Relaxed structures from a DFT study of interstitial H at the As core of the 90° Shockley partial in GaAs (F-43m)

They can include metastable forms and reference structures, such as a clean host or a free molecule. Learned potentials proposed many of the starting structures, and made any amorphous part.

The defect in the dipole's cell (As288Ga288H, charge +3), relaxed in r2SCAN:
577
Lattice="19.6274 -19.6999 0.0151 21.968 19.6999 -0.0305 0 0 16.0337" pbc="T T T"
Ga 18.028 -12.696 0.006
As 10.981 -10.251 0.017
As 17.98 -10.24 0.005
Ga 20.299 -9.427 0.004
As 20.324 -6.97 0.004
As 27.2 -6.993 0.001
Ga 22.64 -6.153 0.001
Ga 29.505 -6.209 0.019
Ga 8.598 -6.13 0.015
Ga 15.704 -6.142 0
As 29.555 -3.751 0.013
As 36.23 -3.79 -0.01
As 8.509 -3.667 0.017
As 15.822 -3.685 -0.001
As 22.751 -3.692 -0.002
Ga 3.817 -2.874 0.01
Ga 18.183 -2.871 0.002
As 18.516 -0.425 0.001
Ga 1.125 0.422 0.007
As 21.133 2.874 -0.005
As 14.35 3.001 -0.003
Ga 23.462 3.712 -0.01
Ga 16.64 3.756 -0.003
As 30.598 6.116 0.024
As 16.708 6.188 0.006
As 23.578 6.165 -0.004
Ga 19.003 6.995 -0.002
Ga 25.906 6.977 -0.003
As 12.135 9.413 -0.01
As 19.023 9.441 0.003
As 25.945 9.437 -0.003
Ga 14.431 10.207 0.028
Ga 21.321 10.265 -0.007
Ga 28.269 10.256 0.007
As 21.283 12.721 -0.011
As 28.248 12.722 -0.007
Ga 16.689 13.465 -0.008
Ga 23.586 13.54 -0.014
As 23.48 15.998 -0.024
Ga 18.858 16.789 -0.02
As 3.474 -0.419 0.059
Ga 7.898 0.425 0.07
As 14.405 12.647 0.07
Ga 31.866 -3.022 0.219
Ga 13.896 0.619 0.246
As 32.421 -0.621 0.729
Ga 11.622 0.618 1.335
As 34.715 -0.613 1.749
Ga 12.175 -6.064 1.947
As 12.234 -3.578 1.862
As 28.69 -0.535 1.944
Ga 24.31 0.425 1.93
As 10.967 2.935 1.905
As 17.01 -16.815 2.004
Ga 19.314 -15.977 2.011
As 19.183 -13.529 2.009
As 26.049 -13.502 1.99
Ga 14.536 -12.691 2.012
Ga 21.487 -12.708 2.008
As 21.442 -10.258 2.006
As 28.309 -10.257 1.992
As 14.485 -10.228 2.007
Ga 30.618 -9.509 2.004
Ga 9.812 -9.399 2.027
Ga 16.824 -9.417 2.013
Ga 23.742 -9.437 2.007
As 30.605 -7.082 2.01
As 16.846 -6.955 2.018
As 23.759 -6.988 2.005
As 9.828 -6.908 2.015
Ga 26.062 -6.193 2.002
Ga 19.182 -6.148 2.011
As 5.026 -3.677 2.023
As 19.3 -3.689 2.017
As 26.132 -3.741 1.998
Ga 28.431 -2.985 2.012
Ga 35.105 -3.041 2.012
Ga 21.636 -2.859 2.002
Ga 14.67 -2.825 1.983
As 21.956 -0.411 1.981
Ga 17.479 0.43 2.021
Ga 39.3 0.431 1.967
As 4.245 2.874 1.998
As 17.709 2.879 2.003
As 24.619 2.871 1.985
Ga 20.016 3.707 2.001
Ga 26.984 3.674 1.997
Ga 6.495 3.763 1.962
Ga 13.213 3.825 1.978
Ga 34.708 3.811 1.969
As 27.08 6.139 1.999
As 13.27 6.24 2.006
As 20.125 6.159 2.002
As 34.134 6.166 1.989
Ga 29.423 6.942 2.04
Ga 8.706 7.014 1.951
Ga 15.577 6.987 2.012
Ga 22.433 6.99 2.001
As 15.582 9.422 2.027
As 22.471 9.447 2
As 29.46 9.426 2.013
Ga 17.872 10.242 2.008
Ga 24.784 10.269 2
As 17.834 12.69 2.007
As 24.762 12.73 1.994
Ga 20.121 13.52 1.996
Ga 27.079 13.56 1.999
As 20.014 15.976 1.984
Ga 22.295 16.811 1.979
As 21.988 19.272 1.978
Ga 32.89 -6.305 2.116
Ga 7.346 -2.812 2.06
As 15.175 -0.406 2.065
Ga 4.644 0.43 2.057
As 31.275 2.656 2.136
H 32.817 2.732 2.123
As 32.851 -3.87 2.243
As 7.031 -0.356 2.199
Ga 30.919 0.24 2.458
As 11.758 -0.372 3.671
Ga 11.17 -2.771 3.918
As 38.101 -0.432 3.909
Ga 27.61 0.386 3.921
Ga 35.72 0.397 3.866
Ga 9.86 3.812 3.936
As 9.848 6.238 3.949
As 20.453 -16.822 4.017
Ga 22.74 -15.985 4.016
As 15.699 -13.532 4.017
As 22.624 -13.54 4.013
Ga 18.024 -12.707 4.014
Ga 24.913 -12.717 4.009
As 10.982 -10.264 4.024
As 17.98 -10.252 4.014
As 24.867 -10.275 4.009
Ga 27.161 -9.482 4.001
Ga 13.308 -9.389 4.01
Ga 20.299 -9.436 4.012
As 27.153 -7.051 4.007
As 20.326 -6.981 4.011
As 13.324 -6.901 3.985
Ga 29.463 -6.347 4.015
Ga 22.638 -6.156 4.009
Ga 15.681 -6.114 4.021
Ga 8.67 -6.022 4.025
As 29.446 -3.933 4.004
As 36.242 -3.766 4.032
As 22.746 -3.701 4.006
As 15.772 -3.646 4.031
As 8.694 -3.511 4.028
Ga 3.792 -2.887 4.017
Ga 18.154 -2.852 4.017
Ga 25.058 -2.885 4.002
As 3.463 -0.429 4.017
As 25.313 -0.429 3.978
Ga 1.141 0.426 3.995
Ga 20.855 0.426 4.015
As 28.093 2.819 4.042
As 14.29 2.883 3.965
As 21.142 2.875 4.001
As 35.481 2.853 4.038
As 7.578 2.992 3.987
Ga 16.586 3.697 4.004
Ga 23.474 3.707 3.995
Ga 37.83 3.714 3.994
As 16.682 6.147 4.014
As 23.59 6.166 3.999
Ga 32.938 6.948 4.039
Ga 12.14 7.022 4.007
Ga 18.983 6.968 4.006
Ga 25.918 6.988 4.003
As 12.13 9.446 4.012
As 19.012 9.419 4.008
As 25.966 9.456 4
Ga 14.44 10.196 4.039
Ga 21.31 10.252 4.005
Ga 28.295 10.294 4.009
As 21.275 12.707 4.001
As 28.305 12.778 3.997
Ga 16.691 13.48 4.019
Ga 23.576 13.529 3.995
As 23.462 15.985 3.986
Ga 18.86 16.811 3.98
As 18.499 -0.407 4.063
Ga 14.06 0.421 4.059
As 30.592 6.097 4.073
As 14.424 12.625 4.079
Ga 30.482 3.624 4.233
Ga 31.659 -3.069 4.253
Ga 8.055 0.608 4.262
As 31.127 -0.671 4.79
Ga 10.324 0.612 5.352
As 28.825 -0.641 5.772
As 34.781 -0.474 5.917
Ga 39.265 0.417 5.929
As 10.946 2.93 5.916
As 16.994 -16.826 6.032
Ga 19.301 -15.987 6.023
As 19.173 -13.536 6.023
As 26.049 -13.501 6.025
Ga 14.527 -12.693 6.021
Ga 21.479 -12.716 6.02
As 21.436 -10.264 6.019
As 28.311 -10.258 6.006
As 14.49 -10.23 6.007
Ga 30.613 -9.485 6.034
Ga 9.814 -9.4 6.031
Ga 16.823 -9.42 6.015
Ga 23.736 -9.444 6.012
As 30.605 -7.057 6.041
As 16.853 -6.962 6.011
As 23.752 -6.996 6.015
As 9.828 -6.91 6.026
Ga 19.186 -6.151 6.014
Ga 26.056 -6.211 6.013
Ga 12.173 -6.064 6.009
As 26.113 -3.766 6.013
As 5.005 -3.703 6.013
As 19.304 -3.695 6.011
As 12.225 -3.573 6.005
Ga 28.41 -3.046 5.991
Ga 21.64 -2.866 6.012
Ga 35.08 -2.946 6.015
Ga 7.316 -2.835 6.013
As 21.956 -0.418 6.017
Ga 4.491 0.434 6.041
Ga 24.276 0.437 6.002
As 4.241 2.885 6.008
As 17.692 2.87 6.012
As 24.59 2.881 6.014
Ga 13.235 3.73 5.974
Ga 20.011 3.696 6.005
Ga 26.936 3.7 6.018
Ga 6.505 3.764 6.019
As 13.259 6.172 5.995
As 20.121 6.152 6.009
As 27.07 6.159 6.013
As 34.167 6.166 6.021
Ga 8.712 7.007 5.969
Ga 15.558 6.967 6.019
Ga 22.432 6.98 6.005
As 15.576 9.406 6.04
As 22.468 9.437 6.007
As 29.454 9.448 6.021
Ga 17.87 10.224 6.012
Ga 24.783 10.256 6.004
As 17.841 12.67 6.011
As 24.753 12.716 5.999
Ga 20.119 13.528 6.002
Ga 27.069 13.539 5.996
As 20.011 15.987 5.99
Ga 22.295 16.821 5.989
As 21.99 19.282 5.962
Ga 32.902 -6.299 6.095
Ga 14.636 -2.795 6.058
As 6.787 -0.415 6.099
Ga 17.328 0.429 6.067
Ga 34.227 3.716 6.05
Ga 29.412 6.975 6.053
As 32.87 -3.864 6.178
As 14.93 -0.343 6.195
As 31.91 2.821 6.158
Ga 32.549 0.435 6.45
As 10.195 -0.4 7.677
Ga 10.828 -2.797 7.92
As 25.487 -0.424 7.937
Ga 27.879 0.414 7.901
Ga 35.934 0.389 7.878
Ga 9.876 3.781 7.933
As 20.45 -16.824 8.028
Ga 22.737 -15.987 8.028
As 15.689 -13.528 8.027
As 22.632 -13.535 8.024
Ga 18.012 -12.704 8.027
Ga 24.912 -12.675 8.018
As 10.981 -10.252 8.037
As 17.973 -10.247 8.024
As 24.882 -10.235 8.018
Ga 13.315 -9.418 8.016
Ga 20.293 -9.431 8.022
Ga 27.186 -9.438 8.009
As 20.323 -6.973 8.023
As 27.201 -6.992 8.018
As 13.353 -6.945 7.992
Ga 22.64 -6.153 8.02
Ga 29.505 -6.207 8.037
Ga 8.598 -6.128 8.031
Ga 15.702 -6.144 8.019
As 36.228 -3.791 8.004
As 8.51 -3.666 8.033
As 15.821 -3.687 8.017
As 22.754 -3.693 8.018
As 29.558 -3.749 8.03
Ga 3.816 -2.874 8.027
Ga 18.181 -2.872 8.021
Ga 25.073 -2.868 8.012
As 18.513 -0.426 8.02
As 38.232 -0.437 7.962
Ga 1.121 0.421 8.028
Ga 20.837 0.428 8.005
As 35.45 2.827 8.013
As 7.631 2.89 8.001
As 21.128 2.874 8.015
As 28.173 2.853 7.98
As 14.348 3.001 8.013
Ga 23.456 3.713 8.016
Ga 37.764 3.718 8.002
Ga 16.638 3.756 8.013
As 30.598 6.105 8.046
As 9.843 6.209 7.968
As 16.707 6.188 8.023
As 23.577 6.166 8.014
Ga 12.142 6.983 7.998
Ga 19.002 6.996 8.015
Ga 25.906 6.978 8.019
Ga 32.933 6.964 8.023
As 12.136 9.411 8.008
As 19.022 9.441 8.02
As 25.945 9.438 8.014
Ga 14.432 10.205 8.046
Ga 21.32 10.266 8.01
Ga 28.27 10.258 8.026
As 21.282 12.722 8.007
As 28.248 12.723 8.009
Ga 16.688 13.465 8.008
Ga 23.585 13.541 8.004
As 23.478 15.999 7.994
Ga 18.852 16.796 7.996
As 3.471 -0.419 8.078
Ga 7.9 0.426 8.086
Ga 30.573 3.622 8.108
As 14.406 12.643 8.089
Ga 31.868 -3.022 8.232
Ga 13.898 0.619 8.26
As 32.428 -0.628 8.736
Ga 11.62 0.618 9.357
As 34.723 -0.616 9.755
As 12.233 -3.578 9.88
Ga 24.313 0.427 9.948
As 10.966 2.935 9.922
As 16.991 -16.815 10.021
Ga 19.296 -15.979 10.027
As 19.179 -13.529 10.026
As 26.05 -13.502 10.007
Ga 14.476 -12.74 10.029
Ga 21.484 -12.708 10.024
As 14.47 -10.26 10.024
As 21.443 -10.256 10.023
As 28.31 -10.257 10.009
Ga 30.619 -9.508 10.021
Ga 9.813 -9.394 10.044
Ga 16.806 -9.432 10.03
Ga 23.745 -9.431 10.024
As 30.607 -7.082 10.026
As 16.84 -6.965 10.035
As 23.768 -6.98 10.022
As 9.827 -6.904 10.031
Ga 19.177 -6.154 10.029
Ga 26.073 -6.177 10.019
Ga 12.175 -6.064 9.963
As 5.026 -3.676 10.04
As 19.299 -3.693 10.034
As 26.16 -3.72 10.015
Ga 35.104 -3.037 10.024
Ga 21.636 -2.86 10.019
Ga 28.463 -2.939 10.029
Ga 14.668 -2.826 10
As 28.78 -0.48 9.963
As 21.958 -0.411 9.999
Ga 17.475 0.432 10.038
Ga 39.282 0.433 9.983
As 4.25 2.873 10.014
As 17.705 2.88 10.021
As 24.626 2.873 10.002
Ga 34.153 3.577 10.017
Ga 20.011 3.708 10.018
Ga 26.999 3.67 10.012
Ga 6.499 3.764 9.978
Ga 13.213 3.825 9.996
As 27.082 6.138 10.015
As 34.105 6.075 10.008
As 13.27 6.239 10.023
As 20.124 6.16 10.019
Ga 8.707 7.015 9.967
Ga 15.577 6.987 10.029
Ga 22.432 6.992 10.018
As 15.582 9.421 10.045
As 22.47 9.449 10.017
As 29.46 9.43 10.028
Ga 17.872 10.243 10.026
Ga 24.784 10.27 10.016
As 17.832 12.692 10.025
As 24.761 12.731 10.011
Ga 20.118 13.524 10.013
Ga 27.079 13.561 10.015
As 20.008 15.979 10.001
Ga 22.289 16.813 9.996
As 21.976 19.273 9.995
Ga 32.89 -6.303 10.133
Ga 7.346 -2.812 10.076
As 15.171 -0.406 10.083
Ga 4.644 0.43 10.074
As 31.706 2.769 10.149
Ga 29.427 6.945 10.054
As 7.032 -0.356 10.215
As 32.853 -3.871 10.257
Ga 31.024 0.394 10.462
As 11.759 -0.373 11.692
Ga 11.168 -2.772 11.936
As 38.082 -0.429 11.928
Ga 27.633 0.401 11.916
Ga 35.696 0.414 11.893
As 20.457 -16.823 12.023
Ga 22.743 -15.984 12.029
As 15.687 -13.539 12.025
As 22.626 -13.538 12.028
Ga 18.011 -12.712 12.027
Ga 24.915 -12.715 12.024
As 10.982 -10.261 12.039
As 17.976 -10.256 12.028
As 24.869 -10.273 12.025
Ga 27.163 -9.478 12.017
Ga 13.306 -9.39 12.019
Ga 20.296 -9.437 12.027
As 20.327 -6.981 12.027
As 27.158 -7.046 12.023
As 13.324 -6.902 12.001
Ga 29.467 -6.339 12.029
Ga 22.64 -6.154 12.024
Ga 15.68 -6.114 12.035
Ga 8.67 -6.021 12.041
As 29.456 -3.923 12.018
As 36.236 -3.764 12.05
As 22.753 -3.699 12.02
As 15.771 -3.646 12.047
As 8.694 -3.51 12.045
Ga 3.791 -2.887 12.033
Ga 18.152 -2.852 12.032
Ga 25.067 -2.879 12.015
As 3.46 -0.429 12.032
As 25.334 -0.425 11.987
Ga 1.137 0.425 12.008
Ga 20.852 0.427 12.028
As 28.139 2.826 12.038
As 14.289 2.884 11.983
As 21.139 2.875 12.016
As 35.423 2.859 12.002
As 7.58 2.992 12.005
Ga 16.585 3.698 12.023
Ga 23.47 3.708 12.004
Ga 37.764 3.707 11.985
Ga 9.861 3.813 11.954
As 16.682 6.148 12.032
As 9.849 6.238 11.966
As 23.59 6.167 12.015
Ga 12.141 7.022 12.024
Ga 18.982 6.969 12.023
Ga 25.919 6.989 12.014
Ga 32.935 6.95 12.011
As 12.131 9.445 12.029
As 19.011 9.42 12.025
As 25.966 9.457 12.015
Ga 21.309 10.253 12.021
Ga 28.295 10.296 12.022
As 21.274 12.708 12.016
As 28.304 12.78 12.013
Ga 16.689 13.483 12.037
Ga 23.575 13.53 12.012
As 23.461 15.986 12.001
Ga 18.853 16.816 11.997
As 18.496 -0.407 12.079
Ga 14.06 0.423 12.078
Ga 30.557 3.617 12.132
As 30.594 6.1 12.084
Ga 14.44 10.197 12.057
As 14.423 12.626 12.097
Ga 31.664 -3.048 12.26
Ga 8.055 0.608 12.278
As 31.144 -0.642 12.784
Ga 10.326 0.612 13.373
As 28.84 -0.631 13.773
Ga 39.263 0.416 13.938
As 10.946 2.93 13.934
As 17.002 -16.825 14.003
Ga 19.307 -15.986 14.025
As 19.175 -13.535 14.033
As 26.05 -13.501 14.041
Ga 14.528 -12.691 14.027
Ga 21.481 -12.715 14.034
As 21.437 -10.263 14.033
As 28.312 -10.257 14.021
As 14.491 -10.229 14.019
Ga 30.613 -9.484 14.049
Ga 9.814 -9.398 14.041
Ga 16.824 -9.419 14.029
Ga 23.738 -9.441 14.027
As 16.854 -6.961 14.026
As 23.755 -6.994 14.03
As 9.828 -6.909 14.043
Ga 19.187 -6.15 14.028
Ga 26.059 -6.207 14.029
Ga 12.173 -6.063 14.023
As 26.12 -3.76 14.027
As 5.005 -3.703 14.03
As 19.305 -3.694 14.025
As 12.225 -3.572 14.021
Ga 28.419 -3.037 14.003
Ga 21.641 -2.865 14.024
Ga 35.078 -2.945 14.038
Ga 7.316 -2.835 14.03
As 34.778 -0.473 13.95
As 21.959 -0.417 14.027
Ga 24.28 0.437 14.005
As 4.242 2.885 14.022
As 17.693 2.87 14.029
As 24.593 2.881 14.016
Ga 13.235 3.73 13.993
Ga 20.011 3.696 14.02
Ga 26.94 3.699 13.997
Ga 34.231 3.716 14.024
Ga 6.506 3.764 14.035
As 13.259 6.172 14.013
As 20.121 6.152 14.026
As 27.07 6.159 14.026
As 34.169 6.167 14.009
Ga 8.712 7.008 13.986
Ga 15.558 6.968 14.037
Ga 22.432 6.98 14.019
As 22.469 9.437 14.023
As 29.454 9.451 14.035
Ga 17.87 10.225 14.03
Ga 24.783 10.256 14.02
As 17.84 12.672 14.028
As 24.754 12.716 14.015
Ga 20.119 13.528 14.018
Ga 27.07 13.538 14.012
As 20.01 15.987 14.004
Ga 22.294 16.821 14.004
As 21.989 19.282 13.977
As 30.605 -7.055 14.056
Ga 32.899 -6.291 14.111
Ga 14.636 -2.794 14.073
As 6.786 -0.415 14.114
Ga 4.491 0.434 14.054
Ga 17.327 0.429 14.084
Ga 29.41 6.978 14.053
As 15.576 9.407 14.057
As 32.864 -3.854 14.192
As 14.93 -0.342 14.213
As 31.915 2.82 14.151
Ga 32.543 0.436 14.471
As 10.191 -0.401 15.694
Ga 10.827 -2.798 15.936
As 25.478 -0.425 15.947
Ga 27.87 0.403 15.896
Ga 35.952 0.358 15.91
As 20.449 -16.823 16.037
Ga 22.737 -15.987 16.042
As 15.706 -13.518 16.034
As 22.631 -13.535 16.039
Ga 24.912 -12.676 16.033
As 24.882 -10.236 16.034
Ga 13.317 -9.414 16.024
Ga 27.185 -9.438 16.025
As 13.354 -6.942 16.008
Ga 25.07 -2.87 16.023
As 38.25 -0.443 15.982
Ga 20.84 0.428 16.017
As 35.533 2.823 15.955
As 7.629 2.889 16.018
As 28.133 2.85 15.98
Ga 30.504 3.645 16.007
Ga 37.847 3.73 15.987
Ga 9.874 3.781 15.952
As 9.843 6.209 15.984
Ga 12.141 6.984 16.015
Ga 32.939 6.966 15.993
